Relaxed structures from a DFT study of Sc in place of Al paired with a vacancy of N at the 180° domain wall on (10-10) in wurtzite AlN

They can include metastable forms and reference structures, such as a clean host or a free molecule. Learned potentials proposed many of the starting structures, and made any amorphous part.

The defect with the wall at one place (Al215N215Sc, charge +1), relaxed in r2SCAN+rVV10:
431
Lattice="14.9181 0 0 0 12.4148 0 -0.0006 1.5534 24.2525" pbc="T T T"
N 2.71 2.242 0.94
Al 4.63 2.242 0.948
N 7.682 2.242 0.94
Al 9.601 2.243 0.948
N 12.655 2.243 0.943
N 2.711 5.347 0.941
Al 4.631 5.346 0.948
N 7.681 5.346 0.94
Al 9.601 5.346 0.948
N 12.654 5.347 0.944
N 2.711 8.449 0.941
Al 4.631 8.45 0.948
N 7.681 8.45 0.94
Al 9.601 8.45 0.948
N 12.654 8.449 0.944
N 2.71 11.553 0.94
Al 4.63 11.553 0.948
N 7.682 11.554 0.94
Al 9.601 11.553 0.948
N 12.655 11.553 0.943
Al 14.575 2.242 0.952
Al 14.574 5.348 0.954
Al 14.574 8.448 0.954
Al 14.575 11.553 0.952
N 0.241 0.691 1.816
Al 2.128 0.691 1.804
N 5.213 0.691 1.814
Al 7.1 0.691 1.803
N 10.185 0.691 1.814
Al 12.072 0.691 1.804
N 0.241 3.794 1.816
Al 2.128 3.795 1.804
N 5.213 3.794 1.814
Al 7.1 3.794 1.803
N 10.184 3.794 1.814
Al 12.072 3.794 1.805
N 0.241 6.898 1.819
Al 2.128 6.898 1.804
N 5.213 6.898 1.815
Al 7.1 6.898 1.803
N 10.184 6.898 1.814
Al 12.071 6.898 1.806
N 0.241 10.002 1.816
Al 2.128 10.001 1.804
N 5.213 10.002 1.814
Al 7.1 10.002 1.803
N 10.184 10.002 1.814
Al 12.072 10.002 1.805
N 2.719 0.691 3.603
Al 4.615 0.691 3.61
N 7.691 0.691 3.602
Al 9.587 0.691 3.609
N 12.664 0.691 3.603
Al 14.56 0.69 3.61
N 2.719 3.794 3.603
Al 4.615 3.794 3.61
N 7.691 3.794 3.602
Al 9.587 3.794 3.609
N 12.664 3.795 3.603
Al 14.56 3.794 3.611
N 2.719 6.898 3.603
Al 4.615 6.898 3.61
N 7.691 6.898 3.602
Al 9.586 6.898 3.609
N 12.664 6.898 3.603
Al 14.56 6.898 3.612
N 2.719 10.002 3.603
Al 4.615 10.002 3.61
N 7.691 10.002 3.602
Al 9.586 10.002 3.609
N 12.664 10.002 3.603
Al 14.56 10.002 3.61
N 0.232 2.242 4.498
Al 2.129 2.243 4.489
N 5.204 2.243 4.498
Al 7.1 2.243 4.489
N 10.177 2.242 4.497
Al 12.073 2.243 4.489
N 0.232 5.346 4.499
Al 2.129 5.347 4.489
N 5.204 5.346 4.499
Al 7.1 5.346 4.489
N 10.177 5.346 4.497
Al 12.073 5.346 4.489
Al 2.129 8.45 4.49
Al 7.1 8.45 4.489
N 10.177 8.45 4.497
N 0.232 8.45 4.499
N 5.204 8.45 4.499
Al 12.073 8.45 4.489
N 0.232 11.553 4.498
Al 2.129 11.553 4.489
N 5.204 11.554 4.498
Al 7.1 11.553 4.489
N 10.177 11.553 4.497
Al 12.073 11.553 4.489
N 2.725 2.243 6.286
Al 4.613 2.243 6.295
N 7.696 2.243 6.286
Al 9.583 2.243 6.293
N 12.67 2.243 6.286
Al 14.558 2.243 6.293
N 2.725 5.347 6.287
Al 4.613 5.347 6.296
N 7.696 5.347 6.286
Al 9.583 5.347 6.294
N 12.67 5.347 6.286
Al 14.558 5.347 6.294
N 2.725 8.45 6.287
Al 4.613 8.45 6.296
N 7.696 8.45 6.286
Al 9.583 8.45 6.293
N 12.67 8.45 6.285
Al 14.558 8.45 6.294
N 2.725 11.553 6.286
Al 4.613 11.553 6.296
N 7.696 11.553 6.286
Al 9.583 11.553 6.293
N 12.67 11.553 6.285
Al 14.558 11.553 6.294
Al 2.143 0.691 7.149
Al 12.085 0.69 7.147
Al 2.143 3.795 7.149
Al 12.085 3.795 7.147
Al 12.085 6.899 7.148
Al 12.085 10.001 7.148
N 0.222 0.69 7.156
N 5.193 0.691 7.161
Al 7.113 0.691 7.15
N 10.165 0.691 7.157
N 0.222 3.795 7.156
N 5.193 3.794 7.161
Al 7.113 3.795 7.151
N 10.165 3.795 7.157
N 0.222 6.899 7.159
Al 2.143 6.899 7.151
N 5.193 6.898 7.161
Al 7.113 6.899 7.151
N 10.165 6.899 7.157
N 0.222 10.001 7.159
Al 2.143 10.002 7.151
N 5.193 10.002 7.161
Al 7.113 10.002 7.151
N 10.165 10.002 7.157
Al 0.32 0.689 9.027
N 2.239 0.691 9.032
Al 5.294 0.69 9.035
N 7.212 0.691 9.032
Al 10.262 0.69 9.03
N 12.183 0.689 9.028
Al 0.32 3.797 9.027
N 2.239 3.795 9.032
Al 5.294 3.795 9.035
N 7.212 3.795 9.032
Al 10.262 3.796 9.03
N 12.183 3.796 9.029
Al 0.32 6.901 9.031
N 2.239 6.899 9.034
Al 5.293 6.899 9.036
N 7.212 6.899 9.033
Al 10.263 6.9 9.031
N 12.184 6.901 9.029
Al 0.32 9.999 9.031
N 2.239 10.002 9.034
Al 5.293 10.001 9.036
N 7.212 10.002 9.033
Al 10.263 10.001 9.031
N 12.184 10 9.029
Al 2.825 2.243 9.886
N 4.71 2.243 9.908
Al 7.793 2.243 9.889
N 9.681 2.243 9.901
Al 12.764 2.243 9.879
N 14.652 2.243 9.895
Al 2.824 5.347 9.89
N 4.71 5.346 9.909
Al 7.793 5.348 9.891
N 9.681 5.348 9.902
N 14.653 5.348 9.9
Al 12.764 5.35 9.882
Al 2.822 8.45 9.894
N 4.709 8.45 9.909
Al 7.794 8.45 9.893
N 9.682 8.45 9.905
Al 12.766 8.45 9.89
N 14.655 8.45 9.909
Al 2.824 11.553 9.89
N 4.71 11.554 9.909
Al 7.793 11.553 9.891
N 9.681 11.553 9.902
Al 12.764 11.55 9.882
N 14.653 11.553 9.9
Al 0.34 2.243 11.671
N 2.23 2.243 11.692
Al 5.313 2.243 11.697
N 7.207 2.243 11.694
Al 10.277 2.243 11.687
N 12.174 2.243 11.685
N 2.231 5.345 11.697
Al 5.311 5.349 11.697
N 7.206 5.347 11.695
Al 0.339 5.358 11.68
Al 10.279 5.352 11.69
N 12.175 5.353 11.686
Al 0.337 8.45 11.697
N 2.231 8.45 11.699
Al 5.31 8.45 11.699
N 7.205 8.45 11.696
Al 10.281 8.45 11.694
N 12.178 8.45 11.693
Al 0.339 11.543 11.68
Al 10.279 11.549 11.69
N 12.175 11.548 11.686
N 2.231 11.556 11.697
Al 5.311 11.552 11.697
N 7.206 11.554 11.695
Al 2.826 3.793 12.577
N 4.72 3.795 12.595
Al 7.794 3.796 12.581
N 9.694 3.796 12.583
Al 12.753 3.8 12.557
N 14.654 3.793 12.564
Al 2.822 6.899 12.588
N 4.718 6.898 12.593
Al 7.792 6.9 12.587
N 9.693 6.899 12.59
Al 12.763 6.901 12.583
N 14.664 6.895 12.594
Al 2.822 10.002 12.588
N 4.718 10.003 12.593
Al 7.792 10.001 12.587
N 9.693 10.002 12.59
Al 12.763 10 12.583
N 14.664 10.006 12.594
Al 2.826 13.108 12.577
N 4.72 13.106 12.595
Al 7.794 13.105 12.581
N 9.694 13.105 12.583
Al 12.753 13.1 12.557
N 14.654 13.108 12.564
Al 0.335 3.828 14.317
Al 0.335 13.073 14.317
N 2.217 3.784 14.384
Al 5.327 3.797 14.381
N 7.224 3.794 14.382
Al 10.265 3.808 14.37
N 12.18 3.808 14.361
Al 0.338 6.902 14.38
N 2.231 6.894 14.386
Al 5.31 6.899 14.383
N 7.207 6.899 14.383
Al 10.281 6.903 14.38
N 12.183 6.899 14.381
Al 0.338 10 14.38
N 2.231 10.007 14.386
Al 5.31 10.002 14.383
N 7.207 10.003 14.383
Al 10.281 9.998 14.38
N 12.183 10.003 14.381
N 2.217 13.117 14.385
Al 5.327 13.104 14.381
N 7.224 13.107 14.382
Al 10.265 13.093 14.37
N 12.18 13.093 14.361
Al 12.665 2.243 15.217
Al 2.856 2.243 15.271
N 4.739 2.243 15.271
Al 7.809 2.243 15.281
N 9.727 2.243 15.28
Al 2.827 5.349 15.285
N 4.722 5.341 15.279
N 9.698 5.35 15.277
N 14.663 5.322 15.288
Al 7.799 5.351 15.278
Al 12.758 5.354 15.282
Al 2.825 8.451 15.281
N 4.72 8.451 15.279
Al 7.795 8.451 15.279
N 9.695 8.451 15.279
Al 12.765 8.451 15.281
N 14.666 8.451 15.281
Al 12.758 11.547 15.282
Al 2.827 11.552 15.285
N 4.722 11.56 15.279
Al 7.799 11.55 15.278
N 9.698 11.551 15.277
N 14.663 11.579 15.287
Sc 0.23 2.244 17.002
N 2.29 2.244 17.062
Al 5.315 2.244 17.075
N 7.219 2.244 17.069
Al 10.304 2.244 17.075
N 12.278 2.244 17.053
N 2.237 5.349 17.073
Al 5.319 5.348 17.075
N 7.219 5.346 17.071
Al 0.345 5.384 17.092
Al 10.276 5.356 17.073
N 12.172 5.357 17.067
Al 0.343 8.451 17.077
N 2.239 8.451 17.071
Al 5.313 8.451 17.073
N 7.209 8.451 17.07
Al 10.278 8.451 17.074
N 12.176 8.451 17.069
Al 0.345 11.518 17.092
Al 10.276 11.546 17.073
N 12.172 11.544 17.067
N 2.237 11.553 17.073
Al 5.319 11.554 17.075
N 7.219 11.556 17.071
Al 2.84 3.803 17.977
N 4.734 3.799 17.97
Al 7.806 3.793 17.969
N 9.718 3.789 17.965
Al 12.753 3.839 17.999
N 14.634 3.897 18.034
Al 2.832 6.903 17.974
N 4.727 6.898 17.967
Al 7.796 6.901 17.971
N 9.693 6.9 17.97
Al 12.766 6.908 17.973
N 14.664 6.917 17.973
Al 2.832 9.999 17.974
N 4.727 10.003 17.967
Al 7.796 10.001 17.971
N 9.693 10.002 17.97
Al 12.766 9.994 17.973
N 14.664 9.984 17.973
N 14.634 13.005 18.034
Al 2.84 13.099 17.977
N 4.734 13.103 17.97
Al 7.806 13.108 17.969
N 9.718 13.113 17.965
Al 12.753 13.063 17.999
Al 0.341 3.814 19.803
N 2.237 3.797 19.763
Al 5.317 3.797 19.767
N 7.217 3.796 19.758
Al 10.275 3.796 19.776
N 12.171 3.796 19.774
Al 0.335 6.903 19.774
N 2.235 6.899 19.76
Al 5.311 6.9 19.766
N 7.208 6.9 19.76
Al 10.28 6.9 19.768
N 12.18 6.899 19.762
Al 0.335 9.999 19.774
N 2.235 10.003 19.76
Al 5.311 10.002 19.766
N 7.208 10.002 19.76
Al 10.28 10.002 19.767
N 12.18 10.003 19.762
Al 0.341 13.088 19.803
N 2.237 13.105 19.763
Al 5.317 13.105 19.767
N 7.217 13.106 19.758
Al 10.275 13.106 19.776
N 12.171 13.106 19.774
Al 2.831 2.244 20.657
N 4.726 2.244 20.655
Al 7.799 2.244 20.657
N 9.692 2.244 20.661
Al 12.77 2.244 20.663
N 14.667 2.244 20.661
N 4.724 5.347 20.657
Al 7.798 5.35 20.656
N 9.693 5.349 20.659
Al 2.83 5.35 20.658
Al 12.771 5.353 20.666
N 14.665 5.36 20.681
Al 2.826 8.451 20.656
N 4.721 8.451 20.656
Al 7.799 8.451 20.655
N 9.694 8.451 20.658
Al 12.77 8.451 20.659
N 14.665 8.451 20.664
Al 12.771 11.55 20.666
N 14.665 11.542 20.681
Al 2.83 11.552 20.658
N 4.724 11.555 20.657
Al 7.798 11.552 20.656
N 9.693 11.553 20.659
N 2.227 2.244 22.445
N 7.199 2.244 22.446
N 2.228 5.348 22.448
N 7.199 5.347 22.445
N 2.226 8.451 22.446
N 7.199 8.451 22.445
N 12.171 8.451 22.448
N 2.228 11.554 22.448
N 7.199 11.555 22.445
Al 0.339 2.244 22.468
Al 5.312 2.244 22.46
Al 10.283 2.244 22.464
N 12.171 2.244 22.451
Al 5.312 5.348 22.46
Al 10.281 5.349 22.463
N 12.169 5.349 22.452
Al 0.341 5.353 22.475
Al 0.338 8.451 22.466
Al 5.311 8.451 22.459
Al 10.282 8.451 22.461
Al 0.341 11.549 22.475
Al 5.312 11.554 22.46
Al 10.281 11.554 22.463
N 12.169 11.554 22.452
Al 2.811 3.796 23.317
N 4.729 3.796 23.32
Al 7.781 3.796 23.317
N 9.7 3.796 23.321
Al 12.754 3.797 23.321
N 14.675 3.796 23.325
Al 2.811 6.901 23.318
N 4.73 6.9 23.32
Al 7.78 6.9 23.317
N 9.7 6.9 23.321
Al 12.754 6.901 23.322
N 14.674 6.903 23.33
Al 2.811 10.002 23.318
N 4.73 10.003 23.32
Al 7.78 10.003 23.317
N 9.7 10.002 23.321
Al 12.754 10.002 23.322
N 14.674 10 23.33
Al 2.811 13.107 23.317
N 4.729 13.107 23.32
Al 7.781 13.107 23.317
N 9.7 13.107 23.321
Al 12.754 13.106 23.321
N 14.675 13.106 23.325

The defect with the wall at one place (Al215N215Sc, charge +1), relaxed in r2SCAN+rVV10:
431
Lattice="14.9181 0 0 0 12.4148 0 -0.0006 1.5534 24.2525" pbc="T T T"
N 2.726 2.245 0.937
Al 4.647 2.245 0.94
N 7.698 2.244 0.941
Al 9.617 2.244 0.945
N 12.671 2.244 0.943
Al 14.59 2.246 0.94
N 2.726 5.344 0.937
Al 4.647 5.345 0.94
N 7.698 5.346 0.941
Al 9.617 5.346 0.945
N 12.671 5.346 0.943
Al 14.59 5.344 0.94
N 2.727 8.449 0.937
Al 4.648 8.449 0.939
N 7.698 8.45 0.941
Al 9.616 8.45 0.944
N 12.671 8.45 0.941
Al 14.59 8.448 0.936
N 2.727 11.556 0.937
Al 4.648 11.555 0.939
N 7.698 11.555 0.941
Al 9.616 11.555 0.944
N 12.671 11.555 0.941
Al 14.59 11.556 0.936
N 0.257 0.693 1.809
Al 2.145 0.695 1.791
N 5.229 0.692 1.811
Al 7.117 0.692 1.799
N 10.2 0.691 1.817
Al 12.086 0.692 1.798
N 0.255 3.795 1.818
Al 2.144 3.795 1.798
N 5.228 3.795 1.814
Al 7.116 3.795 1.801
N 10.201 3.795 1.818
Al 12.087 3.795 1.803
N 0.257 6.897 1.809
Al 2.145 6.895 1.791
N 5.229 6.898 1.811
Al 7.117 6.897 1.799
N 10.2 6.899 1.817
Al 12.086 6.898 1.798
N 0.258 10.002 1.803
Al 2.146 10.002 1.787
N 5.229 10.002 1.81
Al 7.116 10.002 1.797
N 10.199 10.002 1.817
Al 12.085 10.002 1.794
N 2.735 0.697 3.595
Al 4.631 0.697 3.598
N 7.704 0.692 3.603
Al 9.598 0.694 3.606
N 12.679 0.689 3.605
Al 14.571 0.703 3.588
N 2.732 3.795 3.602
Al 4.629 3.795 3.603
N 7.705 3.795 3.604
Al 9.599 3.795 3.607
N 12.679 3.795 3.607
Al 14.573 3.795 3.606
N 2.735 6.893 3.595
Al 4.631 6.893 3.598
N 7.704 6.898 3.603
Al 9.598 6.896 3.606
N 12.679 6.901 3.605
Al 14.571 6.887 3.588
N 2.736 10.002 3.594
Al 4.633 10.002 3.596
N 7.703 10.002 3.603
Al 9.597 10.002 3.606
N 12.679 10.002 3.601
Al 14.57 10.002 3.58
N 0.246 2.24 4.502
Al 2.147 2.245 4.492
N 5.217 2.244 4.499
Al 7.117 2.244 4.496
N 10.191 2.243 4.502
Al 12.088 2.244 4.497
Al 2.147 5.345 4.492
N 5.217 5.346 4.499
Al 7.117 5.346 4.496
N 10.191 5.348 4.502
Al 12.088 5.347 4.497
N 0.246 5.351 4.502
Al 2.157 8.445 4.465
N 5.215 8.45 4.492
Al 7.115 8.449 4.49
N 0.256 8.452 4.473
N 10.189 8.451 4.504
Al 12.083 8.452 4.486
N 0.256 11.553 4.473
Al 2.156 11.56 4.465
N 5.215 11.555 4.492
Al 7.115 11.555 4.49
N 10.189 11.554 4.504
Al 12.083 11.553 4.486
Al 14.575 8.418 6.225
Al 14.575 11.587 6.225
N 2.726 2.243 6.29
Al 4.628 2.248 6.288
N 7.702 2.243 6.292
Al 9.599 2.244 6.292
N 12.678 2.239 6.295
Al 14.572 2.246 6.289
N 2.726 5.347 6.29
Al 4.628 5.343 6.288
N 7.702 5.347 6.292
Al 9.599 5.347 6.292
Al 14.572 5.344 6.289
N 12.678 5.352 6.295
N 2.73 8.438 6.27
Al 4.645 8.438 6.279
Al 9.582 8.449 6.29
N 7.685 8.452 6.291
N 12.692 8.461 6.293
N 12.692 11.544 6.293
N 2.73 11.568 6.27
Al 4.645 11.567 6.279
N 7.685 11.553 6.291
Al 9.582 11.556 6.29
Al 2.244 10.003 7.126
N 0.246 0.667 7.196
Al 2.151 0.699 7.191
N 5.211 0.694 7.186
Al 7.111 0.696 7.187
N 10.187 0.686 7.188
Al 12.083 0.694 7.194
N 0.243 3.795 7.19
Al 2.144 3.795 7.189
N 5.214 3.795 7.188
Al 7.114 3.795 7.188
N 10.189 3.795 7.188
Al 12.084 3.795 7.19
N 0.246 6.924 7.196
Al 2.151 6.891 7.191
N 5.211 6.896 7.186
Al 7.111 6.894 7.187
N 10.187 6.904 7.188
Al 12.082 6.897 7.194
N 5.182 10.003 7.188
Al 7.101 10.003 7.19
N 10.17 10.003 7.18
Al 12.053 10.003 7.18
Sc 14.679 10.003 8.91
N 2.737 0.702 8.975
Al 4.633 0.7 8.981
N 7.691 0.69 8.979
Al 9.59 0.692 8.983
N 12.672 0.694 8.982
Al 14.564 0.728 9.001
N 2.733 3.795 8.978
Al 4.631 3.795 8.983
N 7.7 3.795 8.979
Al 9.597 3.795 8.982
N 12.67 3.795 8.98
Al 14.566 3.795 8.986
N 2.737 6.889 8.975
Al 4.633 6.89 8.981
N 7.691 6.901 8.979
Al 9.59 6.898 8.983
N 12.672 6.897 8.982
Al 14.564 6.863 9
N 2.631 10.003 8.962
Al 4.605 10.003 8.983
N 7.69 10.003 8.977
Al 9.595 10.003 8.984
N 12.619 10.003 8.971
N 5.216 2.245 9.879
Al 7.113 2.246 9.88
N 10.183 2.243 9.876
Al 12.078 2.247 9.882
N 0.245 2.262 9.882
Al 2.143 2.252 9.882
N 0.245 5.329 9.882
Al 2.143 5.338 9.882
N 5.216 5.346 9.879
Al 7.113 5.345 9.88
N 10.183 5.348 9.876
Al 12.078 5.344 9.882
N 0.276 8.35 9.943
Al 2.157 8.408 9.908
N 10.175 8.447 9.879
Al 12.069 8.444 9.886
N 5.192 8.457 9.873
Al 7.103 8.453 9.877
N 5.192 11.548 9.873
Al 2.157 11.598 9.908
Al 7.103 11.553 9.877
N 10.175 11.558 9.879
Al 12.069 11.562 9.886
N 0.276 11.656 9.943
N 2.729 2.243 11.67
Al 4.629 2.245 11.676
N 7.701 2.244 11.669
Al 9.598 2.244 11.675
N 12.674 2.243 11.669
Al 14.574 2.247 11.683
N 2.729 5.348 11.67
Al 4.629 5.346 11.676
N 7.701 5.347 11.669
Al 9.598 5.347 11.675
N 12.674 5.348 11.669
Al 14.574 5.343 11.683
Al 9.592 8.45 11.676
N 12.672 8.45 11.672
Al 14.568 8.433 11.711
N 2.738 8.451 11.683
Al 4.634 8.45 11.685
N 7.692 8.451 11.666
N 2.738 11.555 11.683
Al 4.634 11.556 11.685
N 7.692 11.555 11.666
Al 9.592 11.556 11.676
N 12.672 11.556 11.672
Al 14.568 11.573 11.712
N 0.244 3.796 12.573
Al 2.139 3.796 12.568
N 5.215 3.795 12.567
Al 7.11 3.795 12.564
N 10.188 3.795 12.565
Al 12.083 3.796 12.565
N 0.244 6.886 12.59
Al 2.138 6.894 12.575
N 5.217 6.897 12.567
Al 7.111 6.897 12.564
N 10.185 6.899 12.566
Al 12.079 6.896 12.567
N 0.243 10.003 12.57
Al 2.14 10.003 12.572
N 5.217 10.003 12.57
Al 7.11 10.003 12.566
N 10.183 10.003 12.564
Al 12.078 10.003 12.566
N 0.244 13.12 12.59
Al 2.138 13.112 12.575
N 5.217 13.109 12.567
Al 7.111 13.109 12.565
N 10.185 13.107 12.566
Al 12.079 13.109 12.567
N 2.738 3.796 14.357
Al 4.627 3.796 14.37
N 7.711 3.796 14.354
Al 9.598 3.796 14.368
N 12.683 3.796 14.355
Al 14.571 3.796 14.375
N 2.74 6.898 14.361
Al 4.628 6.898 14.371
N 7.71 6.899 14.354
Al 9.597 6.899 14.369
N 12.681 6.898 14.357
Al 14.569 6.894 14.384
N 2.738 10.003 14.359
Al 4.626 10.003 14.373
N 7.71 10.003 14.354
Al 9.597 10.003 14.369
N 12.682 10.003 14.354
Al 14.57 10.003 14.377
N 2.74 13.108 14.361
Al 4.628 13.108 14.371
N 7.71 13.107 14.354
Al 9.597 13.107 14.369
N 12.681 13.108 14.357
Al 14.569 13.112 14.384
N 0.235 2.247 15.238
Al 2.155 2.245 15.23
N 5.209 2.244 15.23
Al 7.129 2.244 15.225
N 10.179 2.244 15.229
Al 12.098 2.245 15.227
N 0.235 5.344 15.238
Al 2.155 5.346 15.23
N 5.209 5.347 15.229
Al 7.129 5.347 15.225
N 10.179 5.347 15.229
Al 12.098 5.346 15.227
N 0.235 8.451 15.233
Al 2.155 8.45 15.229
N 5.209 8.451 15.229
Al 7.128 8.451 15.225
N 10.18 8.451 15.229
Al 12.098 8.451 15.226
N 0.235 11.556 15.233
Al 2.155 11.556 15.23
N 5.209 11.555 15.229
Al 7.128 11.555 15.225
N 10.18 11.555 15.229
Al 12.098 11.555 15.226
Al 0.336 2.245 17.116
N 2.256 2.244 17.105
Al 5.308 2.244 17.109
N 7.228 2.244 17.101
Al 10.279 2.244 17.11
N 12.199 2.244 17.102
Al 0.336 5.346 17.115
N 2.256 5.347 17.105
Al 5.308 5.347 17.109
N 7.228 5.348 17.101
Al 10.279 5.348 17.11
N 12.199 5.347 17.102
Al 0.335 8.451 17.113
N 2.255 8.451 17.104
Al 5.308 8.451 17.109
N 7.228 8.451 17.101
Al 10.279 8.451 17.109
N 12.199 8.451 17.102
Al 0.335 11.555 17.113
N 2.255 11.555 17.104
Al 5.308 11.555 17.11
N 7.228 11.555 17.101
Al 10.279 11.555 17.109
N 12.199 11.555 17.102
Al 2.839 3.796 17.967
N 4.726 3.796 17.976
Al 7.81 3.796 17.965
N 9.697 3.796 17.976
Al 12.781 3.796 17.966
N 14.669 3.796 17.98
Al 2.838 6.899 17.966
N 4.725 6.9 17.975
Al 7.81 6.9 17.964
N 9.697 6.9 17.976
Al 12.781 6.899 17.965
N 14.669 6.899 17.977
Al 2.837 10.003 17.966
N 4.725 10.003 17.975
Al 7.81 10.003 17.964
N 9.697 10.003 17.975
Al 12.781 10.003 17.965
N 14.669 10.003 17.977
Al 2.838 13.107 17.966
N 4.725 13.107 17.975
Al 7.81 13.107 17.964
N 9.697 13.107 17.976
Al 12.781 13.107 17.965
N 14.669 13.107 17.977
Al 0.349 3.796 19.773
N 2.246 3.796 19.765
Al 5.323 3.796 19.77
N 7.219 3.796 19.764
Al 10.294 3.796 19.771
N 12.19 3.796 19.764
Al 0.349 6.9 19.771
N 2.245 6.9 19.764
Al 5.323 6.9 19.77
N 7.219 6.9 19.763
Al 10.295 6.9 19.771
N 12.19 6.9 19.764
Al 0.349 10.003 19.771
N 2.245 10.003 19.764
Al 5.323 10.003 19.77
N 7.219 10.003 19.763
Al 10.295 10.003 19.771
N 12.191 10.003 19.764
Al 0.349 13.107 19.772
N 2.246 13.107 19.764
Al 5.323 13.107 19.77
N 7.219 13.107 19.763
Al 10.295 13.107 19.771
N 12.191 13.107 19.764
Al 2.837 5.348 20.65
Al 2.837 8.451 20.65
Al 2.837 11.555 20.65
Al 7.809 11.555 20.65
Al 12.781 11.555 20.65
Al 2.837 2.244 20.65
N 4.733 2.244 20.659
Al 7.809 2.244 20.65
N 9.705 2.244 20.66
Al 12.781 2.244 20.651
N 14.677 2.244 20.66
N 4.733 5.348 20.658
Al 7.809 5.348 20.65
N 9.705 5.348 20.66
Al 12.781 5.348 20.651
N 14.677 5.348 20.66
N 4.733 8.451 20.658
Al 7.809 8.451 20.65
N 9.705 8.452 20.66
Al 12.781 8.451 20.65
N 14.677 8.451 20.659
N 4.733 11.555 20.658
N 9.705 11.555 20.66
N 14.677 11.555 20.659
N 2.239 2.245 22.447
N 7.213 2.245 22.448
N 12.184 2.245 22.448
N 2.239 5.348 22.446
N 7.213 5.348 22.448
N 12.184 5.348 22.448
N 2.239 8.451 22.447
N 7.213 8.451 22.447
N 12.184 8.451 22.448
N 2.239 11.555 22.447
N 7.213 11.556 22.447
N 12.184 11.556 22.447
Al 0.352 2.245 22.455
Al 5.326 2.245 22.455
Al 10.297 2.245 22.457
Al 0.352 5.348 22.455
Al 5.326 5.348 22.455
Al 10.297 5.348 22.457
Al 0.352 8.451 22.455
Al 5.326 8.451 22.454
Al 10.297 8.451 22.457
Al 0.352 11.555 22.454
Al 5.326 11.555 22.454
Al 10.296 11.555 22.456
Al 2.824 3.797 23.309
N 4.744 3.796 23.319
Al 7.796 3.796 23.312
N 9.716 3.796 23.323
Al 12.767 3.797 23.312
N 14.687 3.797 23.32
Al 2.824 6.899 23.309
N 4.744 6.9 23.319
Al 7.796 6.9 23.312
N 9.716 6.9 23.323
Al 12.767 6.9 23.312
N 14.687 6.899 23.32
Al 2.825 10.003 23.308
N 4.744 10.003 23.318
Al 7.796 10.003 23.311
N 9.716 10.004 23.322
Al 12.767 10.003 23.31
N 14.687 10.003 23.317
Al 2.825 13.108 23.308
N 4.744 13.107 23.318
Al 7.796 13.108 23.312
N 9.716 13.107 23.322
Al 12.767 13.108 23.31
N 14.687 13.108 23.317
